Relaxed structures: amorphous SiO2/HfO2 with an oxide layer of 75% Ge and 25% Ga

Each slab has the added oxide between SiO2 below and HfO2 above. Learned potentials melted, quenched and relaxed it. DFT then relaxed only its middle, for up to 12 steps.

A slab (Ga2Ge6Hf24O111Si24), relaxed in r2SCAN:
167
Lattice="10.5 0 0 0 10.5 0 0 0 29" pbc="T T F"
O 3.78 10.468 5.15
O 1.109 0.936 5.229
O 9.047 0.356 5.439
O 6.567 9.819 5.409
O 8.426 7.992 5.567
Si 2.573 0.771 5.909
Si 8.095 9.594 5.941
Si 10.237 1.318 6.064
O 10.096 2.97 6.074
O 6.473 6.124 6.066
Si 5.128 10.182 6.074
O 3.135 2.263 6.248
O 8.878 5.301 6.313
Si 7.968 6.648 6.423
O 5.051 3.951 6.593
O 5.435 1.147 6.756
Si 4.541 2.48 7.044
Si 9.962 4.317 7.036
O 4.681 8.892 6.959
Si 5.628 5.337 7.216
O 0.673 5.413 7.315
O 2.347 10.496 7.345
O 10.433 0.871 7.618
O 8.275 9.634 7.554
O 2.32 7.533 7.734
O 4.578 6.407 7.824
O 7.896 7.128 7.992
Si 3.906 7.888 7.973
Si 0.96 6.769 8.209
O 10.276 7.886 8.197
Si 1.273 0.52 8.449
O 6.603 4.826 8.415
O 9.624 3.639 8.483
Si 8.754 8.41 8.505
O 4.354 2.448 8.65
O 1.858 1.826 9.185
O 2.569 4.265 9.453
O 4.274 8.467 9.457
Si 3.105 2.746 9.641
O 1.111 9.919 9.617
O 1.182 6.372 9.795
Si 6.697 5.31 9.928
O 8.431 8.801 10.011
Si 9.313 3.8 10.063
O 6.18 6.824 10.126
O 8.226 4.971 10.358
Si 1.561 4.973 10.52
O 8.894 2.368 10.72
Si 5.026 7.795 10.729
O 0.181 4.184 10.793
O 5.673 4.485 10.869
O 3.411 2.563 11.232
Si 1.028 9.896 11.243
Si 8.852 9.009 11.556
O 0.459 0.873 11.682
O 3.833 7.216 11.685
O 10.438 8.788 11.665
O 5.879 8.65 11.835
Si 9.432 1.387 11.88
O 8.503 0.056 11.976
O 2.255 4.815 11.98
O 2.36 9.47 12.002
Si 3.135 3.548 12.519
Si 5.83 4.659 12.473
O 8.227 7.903 12.525
O 7.024 3.67 12.89
O 6.194 6.188 12.896
Si 6.688 7.731 12.961
Ge 3.181 8.252 12.965
O 4.47 4.18 13.161
O 9.42 2.203 13.332
O 2.507 2.647 13.714
O 4.046 9.446 13.904
O 2.665 6.963 14.049
O 8.547 5.586 14.387
O 6.519 8.31 14.45
Hf 7.957 3.732 14.554
Si 9.915 1.691 14.84
O 10.459 0.225 15.011
Ge 5.208 9.206 15.183
Ge 2.213 2.709 15.434
O 0.44 2.815 15.391
O 0.575 5.914 15.47
O 8.476 1.901 15.571
O 6.341 3.411 15.612
Ge 1.907 7.018 15.628
O 5.807 0.243 15.735
Ge 9.389 5.995 15.844
O 1.464 8.668 15.801
O 2.584 1.211 16.34
O 2.938 4.039 16.261
O 4.442 8.204 16.364
Hf 6.646 1.798 16.581
O 8.77 7.418 16.602
Hf 1.046 10.341 16.639
O 8.884 4.533 16.731
O 2.529 6.557 17.233
O 0.126 1.482 18.007
O 5.257 2.225 18.038
Hf 3.248 4.686 18.105
O 0 9.334 18.123
O 7.876 2.394 18.225
O 4.758 6.084 18.242
Hf 3.808 8.017 18.226
O 2.512 9.732 18.162
O 7.957 9.868 18.346
Hf 8.968 8.037 18.425
O 5.021 9.772 18.366
Hf 3.655 0.94 18.611
Ga 8.936 4.365 18.556
O 2.688 2.77 18.659
O 9.958 6.099 18.709
Ga 8.886 0.927 18.866
O 7.299 4.572 19.439
O 1.81 4.95 19.497
O 7.277 7.671 19.508
Hf 0.949 2.419 19.659
O 2.059 7.684 19.682
Hf 6.305 2.633 19.758
Hf 5.984 6.057 19.796
Hf 1.106 9.566 19.805
Hf 6.375 9.645 19.773
Ge 0.83 6.381 19.861
O 9.913 3.746 19.999
O 2.181 0.774 20.088
O 7.357 0.92 20.189
O 4.826 4.272 20.169
O 4.809 7.872 20.169
O 10.113 0.69 20.269
O 4.842 0.963 20.252
O 10.125 7.932 20.271
O 0.708 2.566 21.852
O 5.961 2.566 21.858
O 0.712 6.062 21.851
O 5.961 6.068 21.859
O 0.711 9.563 21.852
O 5.964 9.563 21.857
O 8.682 2.567 22.046
O 8.684 6.07 22.045
O 8.685 9.567 22.046
O 3.436 2.569 22.054
O 3.434 6.07 22.053
O 3.433 9.571 22.054
Hf 4.55 0.819 22.346
Hf 9.799 0.819 22.334
Hf 4.55 4.321 22.343
Hf 9.798 4.318 22.332
Hf 4.548 7.821 22.345
Hf 9.8 7.818 22.333
Hf 1.962 2.568 23.439
Hf 7.215 2.566 23.44
Hf 1.962 6.066 23.439
Hf 7.217 6.068 23.44
Hf 1.96 9.567 23.44
Hf 7.218 9.565 23.44
O 0.669 0.817 23.807
O 5.923 0.817 23.815
O 0.669 4.318 23.806
O 5.922 4.32 23.815
O 0.668 7.818 23.807
O 5.922 7.823 23.814
O 3.109 0.819 23.869
O 8.365 0.817 23.862
O 3.11 4.318 23.866
O 8.363 4.318 23.859
O 3.108 7.818 23.867
O 8.365 7.816 23.863

A slab (Ga2Ge6Hf24O111Si24), relaxed in r2SCAN:
167
Lattice="10.5 0 0 0 10.5 0 0 0 29" pbc="T T F"
O 0.8 4.905 5.21
O 2.121 7.28 5.194
O 3.674 9.359 5.499
O 4.831 1.484 5.604
O 0.813 2.128 5.556
O 10.127 7.461 5.565
O 3.021 3.514 5.671
Si 0.868 6.426 5.778
O 6.137 9.443 5.835
Si 1.425 3.586 5.959
O 0.05 10.174 5.968
Si 4.831 10.38 6.078
Si 3.241 7.932 6.166
O 5.405 4.219 6.344
Si 4.372 2.923 6.359
O 4.287 6.705 6.351
Si 9.913 8.779 6.519
O 6.742 6.724 6.587
Si 0.687 0.964 6.705
O 8.355 8.876 6.749
Si 6.857 8.357 6.831
Si 5.452 5.758 6.957
O 2.126 0.716 7.448
O 1.055 6.288 7.396
O 1.073 3.748 7.534
O 2.691 8.242 7.683
O 4.603 10.493 7.67
O 10.264 1.556 7.929
O 4.023 2.496 7.902
O 0.096 8.623 7.981
Si 3.498 0.993 8.3
Si 1.317 7.613 8.286
O 6.269 8.581 8.316
O 5.309 5.519 8.564
Si 0.381 2.865 8.688
O 9.982 4.089 9.28
O 7.502 4.982 9.427
O 6.437 0.476 9.646
O 8.174 2.476 9.69
Si 6.32 9.343 9.73
Si 5.96 4.723 9.828
O 3.4 0.7 9.863
O 1.336 2.506 9.949
O 1.291 7.196 9.853
Si 8.606 4.004 10.061
O 5.773 3.09 10.159
Si 6.855 1.857 10.368
O 4.893 9.03 10.42
O 7.434 8.702 10.674
Si 3.743 10.016 10.899
O 2.438 9.098 11.115
O 5.556 5.405 11.237
Si 2.095 7.531 11.204
O 3.286 6.491 11.364
Si 0.929 2.78 11.515
O 8.666 4.472 11.607
O 9.971 2.102 11.697
O 9.303 10.077 11.805
O 7.373 1.481 11.884
O 0.884 4.336 11.95
O 9.164 7.366 12.047
Si 8.359 8.748 12.005
O 4.107 0.179 12.332
Si 8.91 1.067 12.313
Si 4.354 5.681 12.268
O 1.937 1.947 12.453
Hf 9.934 5.615 12.524
O 1.246 7.403 12.62
O 3.671 4.305 12.832
Ge 2.776 0.715 13.313
O 7.559 9.021 13.376
O 4.828 6.62 13.505
O 1.763 9.888 13.793
O 9.07 1.132 13.925
Si 1.505 8.302 14.012
Ge 3.846 3.394 14.311
O 9.524 5.287 14.392
O 3.414 1.691 14.606
O 5.521 3.53 14.634
Si 4.378 7.46 14.828
O 2.759 7.633 14.785
O 0.145 8.096 14.831
O 5.056 8.919 14.915
Ga 6.83 9.124 14.986
O 2.751 4.103 15.516
Hf 9.247 1.281 15.818
O 0.07 3.055 15.951
O 7.602 7.654 15.984
O 7.99 2.874 16.082
Ga 6.249 3.527 16.247
Hf 9.083 4.654 16.152
O 4.805 6.606 16.151
O 7.81 10.276 16.19
Hf 9.461 8.348 16.352
O 7.152 5.208 16.497
O 0.084 10.36 16.469
Ge 1.681 3.31 16.609
O 9.958 6.408 17.149
Ge 6.27 6.655 17.117
O 1.937 1.983 17.726
O 5.327 3.131 17.704
O 5.415 0.219 17.981
O 1.691 4.555 17.961
O 9.162 1.3 18.127
O 6.221 8.178 18.125
O 9.469 4.219 18.246
O 9.217 9.147 18.195
Hf 7.358 0.1 18.42
O 2.456 9.852 18.371
Hf 0.522 0.366 18.457
Ge 0.253 5.446 18.645
O 5.832 5.704 18.694
Ge 3.974 0.225 18.9
O 7.172 1.887 19.442
O 0.558 7.059 19.413
Hf 5.738 3.662 19.513
O 3.703 1.729 19.703
Hf 8.999 2.841 19.703
Hf 2.226 3.138 19.684
O 0.479 1.903 19.829
O 3.74 7.007 19.806
Hf 2.328 8.264 19.801
Hf 5.751 7.408 19.891
Hf 9.175 8.109 19.89
O 7.717 6.923 20.134
O 0.49 9.579 20.15
O 7.577 4.23 20.247
O 3.901 4.257 20.204
O 0.562 4.505 20.206
O 4.098 9.523 20.222
O 7.634 9.64 20.165
O 2.261 3.183 21.837
O 5.758 3.184 21.839
O 9.26 3.179 21.841
O 2.26 8.431 21.853
O 5.759 8.432 21.853
O 9.259 8.428 21.852
O 2.261 0.457 22.041
O 5.763 0.457 22.043
O 9.261 0.452 22.046
O 2.26 5.709 22.038
O 5.766 5.709 22.043
O 9.263 5.707 22.039
Hf 0.511 4.594 22.323
Hf 4.011 4.597 22.323
Hf 7.513 4.595 22.326
Hf 0.512 9.842 22.337
Hf 4.011 9.844 22.337
Hf 7.51 9.842 22.339
Hf 2.262 1.933 23.422
Hf 5.762 1.933 23.424
Hf 9.262 1.928 23.425
Hf 2.262 7.176 23.432
Hf 5.763 7.178 23.434
Hf 9.263 7.175 23.432
O 0.514 3.223 23.794
O 4.008 3.225 23.794
O 7.507 3.221 23.796
O 0.512 8.47 23.808
O 4.01 8.47 23.808
O 7.507 8.469 23.81
O 0.512 0.785 23.855
O 4.012 0.786 23.853
O 7.512 0.783 23.858
O 0.511 6.029 23.854
O 4.011 6.03 23.852
O 7.517 6.029 23.857

A slab (Ga2Ge6Hf24O111Si24), relaxed in r2SCAN:
167
Lattice="10.5 0 0 0 10.5 0 0 0 29" pbc="T T F"
O 8.537 1.519 5.24
O 7.318 6.586 5.342
O 7.627 9.33 5.276
O 8.149 4.062 5.514
O 9.685 7.836 5.472
O 0.241 3.421 5.582
O 1.026 5.926 5.746
Si 9.214 2.897 5.899
O 5.529 4.662 5.886
Si 8.112 7.9 5.906
Si 7.677 0.293 5.97
O 2.837 4.144 6.134
Si 7.079 5.138 6.076
Si 0.442 7.311 6.324
O 6.146 0.677 6.404
Si 1.261 4.443 6.383
O 1.574 8.473 6.59
Si 4.309 4.074 6.812
O 4.557 2.524 7.124
O 8.451 0.153 7.388
O 9.367 2.627 7.497
O 7.882 7.853 7.527
Si 5.653 1.527 7.723
O 7.405 5.312 7.668
O 10.353 6.924 7.775
O 3.285 7.091 7.888
O 0.984 4.418 8.003
Si 2.449 8.462 7.974
O 4.376 4.827 8.247
Si 8.473 1.536 8.257
O 7.002 2.208 8.326
O 3.362 9.729 8.322
Si 7.291 6.694 8.516
O 5.745 7.101 8.664
Si 4.351 6.326 8.823
O 5.067 0.842 9.058
O 1.394 8.389 9.203
Si 0.238 7.258 9.365
Si 3.758 0.094 9.596
Si 0.885 4.381 9.62
O 9.119 1.189 9.677
O 8.278 6.695 9.771
O 2.525 1.05 10.036
O 0.833 5.931 10.037
O 2.244 3.668 10.128
O 4.075 6.456 10.404
O 10.172 3.705 10.53
O 10.077 7.983 10.779
O 4.157 9.643 10.832
Si 2.42 2.34 11.023
Ga 8.004 8.043 10.982
Si 9.052 0.501 11.127
O 7.992 9.821 11.201
O 6.389 7.578 11.504
O 0.001 10.403 11.54
Si 5.048 6.748 11.705
O 3.832 2.403 11.795
Si 0.376 8.904 11.949
Si 10.201 2.969 12.003
O 1.168 2.279 12.056
O 1.956 8.817 12.057
O 8.973 1.83 12.155
Si 3.525 9.122 12.243
O 5.392 5.309 12.319
O 6.384 1.155 12.358
O 4.167 7.723 12.693
Ge 4.722 1.308 12.794
O 9.97 3.865 13.323
O 10.199 8.418 13.324
O 3.832 10.373 13.26
Ga 7.277 1.924 13.756
O 9.032 6.197 13.842
O 7.435 3.803 13.925
O 5.143 2.437 14.149
Hf 5.265 4.68 14.141
O 3.307 4.945 14.106
Si 8.85 4.626 14.255
Si 10.157 7.239 14.455
O 1.136 6.58 14.595
O 2.609 2.178 14.887
O 5.969 6.257 15.027
O 7.589 0.813 15.148
Ge 2.244 5.46 15.36
Ge 4.146 2.315 15.732
O 8.994 4.621 15.847
O 7.052 8.49 15.814
O 9.748 7.857 15.876
O 1.165 4.239 16.094
O 0.055 1.496 16.171
Ge 1.456 2.468 16.201
O 4.792 3.91 16.164
Si 5.956 7.354 16.186
O 4.839 0.885 16.343
O 4.577 8.208 16.34
Ge 7.25 10.14 16.354
O 3.266 5.95 16.72
O 8.686 10.04 17.425
O 2.803 2.263 17.456
O 6.158 6.459 17.605
O 1.701 7.775 17.592
Ge 3.436 7.922 17.615
Hf 9.621 4.431 17.69
Hf 10.164 8.23 17.745
O 8.364 2.696 17.801
O 6.257 10.19 17.86
Hf 9.817 1.194 18.137
Hf 4.616 4.87 18.06
O 0.571 10.036 18.084
O 0.425 2.976 18.183
O 10.462 6.203 18.189
Hf 4.599 0.939 18.371
O 5.433 2.898 18.377
O 3.515 9.576 18.43
O 3.718 6.855 19.001
O 8.508 8.035 19.082
O 3.021 4.496 19.154
O 8.258 4.801 19.17
Hf 7.164 2.876 19.414
Hf 1.698 6.286 19.426
Hf 1.926 2.879 19.539
Hf 7.128 6.522 19.512
Hf 7.386 9.82 19.523
Hf 1.883 10.015 19.576
O 8.422 1.063 19.681
O 3.135 1.207 19.783
O 5.826 4.876 19.875
O 5.926 1.009 19.977
O 0.607 1.166 19.966
O 0.897 8.159 20.004
O 6.095 8.224 20.019
O 0.718 4.615 20.089
O 1.862 2.906 21.642
O 7.11 2.911 21.621
O 1.861 6.41 21.645
O 7.108 6.415 21.623
O 1.862 9.913 21.643
O 7.107 9.921 21.619
O 4.581 2.913 21.825
O 9.835 2.908 21.829
O 4.578 6.414 21.821
O 9.835 6.411 21.832
O 4.578 9.914 21.823
O 9.835 9.91 21.827
Hf 0.453 1.159 22.124
Hf 5.698 1.164 22.104
Hf 0.45 4.659 22.126
Hf 5.696 4.664 22.105
Hf 0.451 8.162 22.126
Hf 5.695 8.165 22.102
Hf 3.117 2.91 23.224
Hf 8.358 2.909 23.21
Hf 3.117 6.412 23.224
Hf 8.358 6.412 23.211
Hf 3.117 9.912 23.224
Hf 8.358 9.913 23.208
O 1.822 1.163 23.601
O 4.266 1.161 23.641
O 7.066 1.168 23.58
O 9.508 1.158 23.643
O 1.82 4.661 23.601
O 4.264 4.663 23.639
O 7.065 4.666 23.578
O 9.504 4.659 23.642
O 1.821 8.163 23.601
O 4.265 8.162 23.64
O 7.065 8.171 23.573
O 9.505 8.162 23.644

A slab (Ga2Ge6Hf24O111Si24), relaxed in r2SCAN:
167
Lattice="10.5 0 0 0 10.5 0 0 0 29" pbc="T T F"
O 0.289 7.352 5.319
O 8.168 8.371 5.318
O 5.524 9.154 5.449
O 7.539 0.433 5.478
O 8.546 5.795 5.527
O 2.95 8.216 5.524
O 7.878 3.098 5.853
Si 9.219 7.242 5.852
Si 7.068 9.426 5.919
O 3.415 0.221 6.18
O 9.895 1.526 6.246
O 10.325 4.081 6.224
Si 1.636 7.568 6.245
Si 4.06 9.236 6.178
Si 8.732 4.411 6.346
Si 8.265 1.59 6.354
O 1.94 2.366 6.373
Si 0.412 2.685 6.789
O 2.099 6.208 7.018
Si 2.875 1.327 7.223
O 1.203 8.597 7.435
O 9.375 7.399 7.469
O 7.112 9.356 7.551
O 4.313 8.902 7.73
O 7.849 1.303 7.933
O 4.19 2.051 7.869
O 8.316 4.594 7.89
Si 10.303 8.498 8.233
O 9.588 9.929 8.183
O 1.874 0.763 8.413
O 0.317 2.795 8.418
O 5.764 4.244 8.418
O 3.12 4.274 8.443
Si 2.657 5.803 8.493
Si 8.041 10.284 8.519
Si 4.426 3.384 8.772
O 3.954 6.67 8.949
Si 7.272 4.22 9.07
Si 4.301 8.234 9.204
Si 0.873 1.655 9.409
O 1.464 5.955 9.611
O 7.597 2.794 9.794
O 10.465 8.091 9.77
O 5.668 8.493 10.029
O 7.689 10.056 10.04
O 9.937 1.256 10.064
O 4.511 2.931 10.302
O 7.53 5.273 10.298
O 3.16 8.755 10.265
Si 0.558 6.858 10.622
O 1.698 2.119 10.721
Si 8.805 2.234 10.729
O 5.385 0.492 10.858
Si 6.355 9.704 10.882
O 9.382 3.621 11.4
O 9.823 6.132 11.36
Si 4.902 1.903 11.479
Si 8.62 5.074 11.496
O 1.472 7.473 11.809
Si 2.937 8.157 11.76
O 8.283 1.304 11.905
O 4.039 7.032 12.172
Si 2.024 1.873 12.284
O 3.595 1.599 12.38
O 6.001 2.597 12.42
O 6.762 9.284 12.376
O 1.266 0.563 12.937
O 7.804 5.165 12.935
O 3.099 9.266 12.914
O 4.147 4.386 13.004
O 1.561 3.106 13.222
Ga 8.677 1.538 13.581
Ge 3.884 5.986 13.559
Hf 5.961 3.944 13.804
Si 7.066 9.607 13.944
Si 2.126 10.084 13.911
O 8.443 10.394 14.299
O 5.88 0.163 14.428
O 7.859 2.979 14.408
Ga 8.681 4.682 14.56
O 10.436 4.76 14.587
O 2.503 6.34 14.594
O 5.281 5.923 14.665
O 7.071 8.213 14.714
Ge 0.826 3.286 14.78
O 1.295 8.974 14.798
O 10.143 1.801 14.851
O 2.952 0.473 15.009
O 5.309 2.88 15.368
Ge 2.292 7.73 15.607
Ge 5.948 1.312 15.74
O 3.873 8.522 15.897
O 7.703 5.27 15.959
Hf 6.476 6.917 16.041
Ge 9.177 1.478 16.344
O 1.544 3.23 16.31
Ge 3.577 10.18 16.462
O 7.457 1.222 16.639
O 4.985 0.552 17.035
O 1.656 7.64 17.204
O 9.353 2.932 17.314
O 9.89 0.371 17.478
O 6.204 8.027 17.555
O 2.511 5.287 17.726
O 5.895 5.495 17.672
O 9.391 8.079 17.729
O 2.329 10.328 17.679
O 9.535 5.236 18.022
Hf 0.461 9.103 18.043
Hf 0.742 4.098 18.064
Hf 7.66 4.188 18.072
Hf 4.238 4.251 18.06
O 5.846 2.945 18.191
O 3.112 2.708 18.482
Hf 2.41 1.138 19.323
Hf 6.133 1.257 19.303
Hf 9.434 1.385 19.345
O 0.655 2.482 19.266
Hf 2.424 6.688 19.289
Hf 9.287 6.852 19.328
Hf 5.95 7.005 19.275
O 4.062 7.754 19.354
O 7.889 2.645 19.452
O 0.715 7.835 19.579
O 7.727 0.14 19.692
O 7.601 5.327 19.685
O 0.625 10.472 19.727
O 4.297 0.415 19.752
O 0.91 5.206 19.784
O 4.213 5.166 19.768
O 7.665 7.831 19.811
O 2.477 1.209 21.416
O 5.973 1.206 21.415
O 9.476 1.204 21.415
O 2.469 6.457 21.411
O 5.976 6.455 21.413
O 9.478 6.455 21.413
O 2.474 3.931 21.606
O 5.976 3.929 21.606
O 9.476 3.926 21.602
O 2.476 9.183 21.607
O 5.975 9.179 21.605
O 9.476 9.179 21.604
Hf 0.724 5.049 21.895
Hf 4.225 5.047 21.894
Hf 7.727 5.046 21.895
Hf 0.726 10.299 21.898
Hf 4.226 10.3 21.899
Hf 7.726 10.297 21.897
Hf 2.475 2.464 22.999
Hf 5.975 2.462 22.998
Hf 9.476 2.462 22.997
Hf 2.474 7.712 22.995
Hf 5.975 7.712 22.994
Hf 9.476 7.711 22.996
O 0.726 1.171 23.37
O 4.226 1.172 23.371
O 7.725 1.17 23.367
O 0.723 3.613 23.424
O 4.225 3.614 23.424
O 7.727 3.612 23.425
O 0.725 6.42 23.369
O 4.221 6.422 23.362
O 7.727 6.42 23.365
O 0.724 8.862 23.425
O 4.226 8.862 23.424
O 7.724 8.861 23.424

A slab (Ga2Ge6Hf24O111Si24), relaxed in r2SCAN:
167
Lattice="10.5 0 0 0 10.5 0 0 0 29" pbc="T T F"
O 8.62 4.161 5.27
O 0.747 5.16 5.428
O 5.714 4.137 5.462
O 2.702 7.331 5.555
O 5.277 7.773 5.742
O 3.892 2.138 5.89
Si 7.195 4.681 5.94
O 7.341 6.293 5.879
Si 10.064 4.243 6.089
Si 2.022 5.938 6.145
O 3.81 9.864 6.067
O 3.202 4.806 6.178
Si 4.367 3.67 6.312
Si 3.845 8.242 6.309
O 0.061 2.708 6.439
O 7.486 8.92 6.528
Si 6.628 7.547 6.595
O 9.301 0.423 6.708
Si 3.911 0.792 6.848
O 9.757 8.275 7.441
Si 8.727 9.537 7.359
O 7.202 4.192 7.478
O 9.688 4.899 7.541
O 1.394 6.51 7.527
Si 9.943 1.676 7.563
O 5.21 1.019 7.844
O 2.667 0.768 7.858
O 4.679 3.568 7.902
O 3.847 7.892 7.913
O 6.277 7.185 8.162
Si 0.535 7.675 8.248
Si 8.517 4.153 8.398
O 8.979 2.593 8.514
O 1.433 8.998 8.491
O 0.371 0.977 8.694
Si 5.148 2.332 8.83
O 8.257 10.079 8.809
Si 1.675 0.043 8.895
Si 4.896 7.31 9.02
O 6.527 2.723 9.523
O 4.209 5.941 9.59
O 0.015 7.047 9.641
O 3.992 2.005 9.921
O 9.141 4.791 9.855
O 1.609 5.027 10.141
O 5.05 8.42 10.144
Si 0.036 5.583 10.355
O 1.844 0.117 10.504
Si 8.333 10.376 10.46
Si 3.131 5.371 10.701
O 8.173 1.426 10.979
Si 6.947 2.471 11.067
O 9.786 9.905 11.092
O 6.998 9.747 11.207
O 3.783 4.057 11.426
Si 4.099 2.461 11.473
Si 5.825 8.66 11.524
O 7.207 3.952 11.678
Si 0.817 10.1 11.669
O 3.094 6.516 11.822
O 5.616 1.969 11.85
O 0.007 5.793 11.973
O 6.697 7.37 11.966
O 1.501 8.711 12.16
O 3.183 1.701 12.521
O 4.554 8.862 12.578
Ge 2.983 7.987 12.713
O 0.815 0.585 12.993
Si 7.376 4.201 13.257
O 8.957 4.371 13.443
Si 9.961 5.63 13.479
Ge 7.325 7.068 13.555
O 9.051 6.981 13.801
Ge 2.286 1.054 13.854
O 6.644 5.508 13.905
O 6.837 2.957 14.087
O 2.487 7.454 14.305
O 6.792 8.313 14.634
O 0.468 5.361 14.712
O 2.982 10.179 14.675
O 2.236 2.279 15.067
O 3.578 5.212 15.312
O 7.958 0.526 15.546
Si 3.03 6.698 15.62
Hf 7.593 2.431 15.776
O 9.334 3.135 15.839
Hf 7.06 9.461 16.138
O 5.168 2.43 16.231
Hf 3.389 3.477 16.199
Ga 0.168 4.304 16.177
O 4.173 7.73 16.185
Ga 3.684 9.508 16.172
O 1.86 6.6 16.794
O 5.326 10.208 16.8
O 1.618 3.722 17.196
O 7.699 8.293 17.644
O 7.099 2.855 17.797
O 9.794 5 17.798
O 2.843 9.953 17.83
O 4.138 4.742 17.936
Hf 5.45 1.523 17.976
O 3.44 2.107 18.111
O 7.383 0.393 18.215
O 10.27 2.258 18.207
O 6.754 5.68 18.202
O 10.305 10.406 18.17
O 0.021 7.419 18.319
Hf 1.574 1.224 18.399
Hf 8.655 6.597 18.421
Ge 1.705 6.711 18.521
Ge 5.055 6.246 18.595
O 3.481 7.113 18.737
Ge 8.943 1.193 18.78
O 5.522 7.926 19.319
Hf 10.411 3.909 19.443
Hf 6.977 3.935 19.516
Hf 3.545 9.043 19.54
Hf 7.037 9.244 19.535
Hf 3.491 3.692 19.559
Hf 10.452 9.026 19.637
O 5.321 2.727 19.698
O 1.619 5.316 19.713
O 1.656 2.752 19.812
O 8.611 2.669 19.871
O 8.635 7.965 19.949
O 1.727 8.059 19.878
O 5.198 10.422 19.871
O 1.729 0.07 20.036
O 8.698 5.253 20.027
O 8.801 -0.001 20.137
O 5.139 5.255 20.108
O 3.452 4.128 21.68
O 6.96 4.122 21.682
O 10.453 4.122 21.683
O 3.455 9.376 21.688
O 6.964 9.371 21.691
O 10.456 9.372 21.69
O 3.454 1.402 21.88
O 6.956 1.398 21.884
O 10.452 1.4 21.886
O 3.456 6.654 21.875
O 6.957 6.651 21.88
O 10.455 6.65 21.883
Hf 1.702 0.288 22.173
Hf 5.204 0.289 22.172
Hf 8.706 0.286 22.177
Hf 1.706 5.54 22.164
Hf 5.205 5.541 22.163
Hf 8.706 5.537 22.168
Hf 3.453 2.877 23.264
Hf 6.954 2.875 23.268
Hf 10.453 2.877 23.27
Hf 3.457 8.124 23.27
Hf 6.959 8.122 23.274
Hf 10.456 8.123 23.275
O 1.702 4.172 23.639
O 5.202 4.171 23.634
O 8.703 4.171 23.644
O 1.704 9.42 23.646
O 5.207 9.42 23.644
O 1.704 1.732 23.695
O 5.202 1.731 23.693
O 8.702 1.729 23.698
O 1.709 6.977 23.692
O 5.206 6.978 23.691
O 8.705 6.976 23.696
O 8.709 9.418 23.653
